Relaxed point defects in Rh2InAs (P21/c)

Each is one defect in a periodic cell, named by the atoms that it adds and removes. Nearby atoms may have rearranged, and its site needn't be the most stable one. Unless it was free, the lattice is the bulk crystal's, which may come from another functional.

One In vacancy (As16In15Rh32), relaxed in r2SCAN:
63
Lattice="-7.4454 -6.3662 5.7214 7.4454 -6.3662 -5.7214 14.8966 25.4648 0.0155" pbc="T T T"
As 6.512 -6.002 -4.559
In 10.346 0.677 -4.487
As 13.945 6.734 -4.546
In 17.787 13.442 -4.479
In 11.994 3.919 -4.104
In 19.455 16.606 -4.07
As 8.398 -2.86 -4.049
As 15.842 9.912 -4.017
Rh 5.03 -4.987 -2.915
Rh 8.107 1.344 -2.918
Rh 12.528 7.772 -2.893
Rh 15.542 14.093 -2.921
Rh 6.804 -1.365 -2.798
Rh 9.85 5.015 -2.833
Rh 14.253 11.378 -2.784
Rh 17.295 17.689 -2.791
As 6.537 2.821 -1.684
In 10.329 8.807 -1.694
As 13.95 15.567 -1.678
In 2.898 -3.84 -1.605
In 4.535 -0.655 -1.176
As 8.396 6.017 -1.183
In 12.005 12.032 -1.236
As 15.842 18.746 -1.151
Rh 0.61 -10.888 -0.102
Rh 0.655 -4.532 -0.061
Rh 5.091 1.828 -0.086
Rh 8.133 1.821 -0.051
Rh 8.112 8.194 -0.054
Rh 2.4 -8.179 0.049
Rh 5.058 8.169 -0.046
Rh 9.858 10.899 0.045
Rh 12.478 14.528 -0.043
Rh 12.489 20.903 -0.038
Rh 2.373 -1.769 0.06
Rh 6.813 4.544 0.072
Rh 9.85 4.583 0.058
Rh 6.792 10.904 0.064
Rh 14.247 17.282 0.08
Rh 14.249 23.635 0.083
As -0.936 -5.999 1.169
As 6.518 6.727 1.176
In 10.342 13.397 1.241
In 4.544 3.838 1.63
As 0.947 -2.823 1.711
As 8.381 9.911 1.696
In 12.008 16.616 1.651
Rh -2.397 -4.984 2.814
Rh 0.603 1.369 2.809
Rh 5.054 7.764 2.812
Rh 8.134 14.088 2.809
Rh -0.652 -1.345 2.925
Rh 2.392 4.966 2.916
Rh 6.805 11.39 2.935
Rh 9.851 17.729 2.926
As -0.937 2.82 4.027
As 6.517 15.553 4.036
In -4.556 -3.924 4.145
In 2.888 8.889 4.076
In -2.887 -0.698 4.501
In 4.558 12.049 4.491
As 0.942 5.997 4.565
As 8.398 18.764 4.581
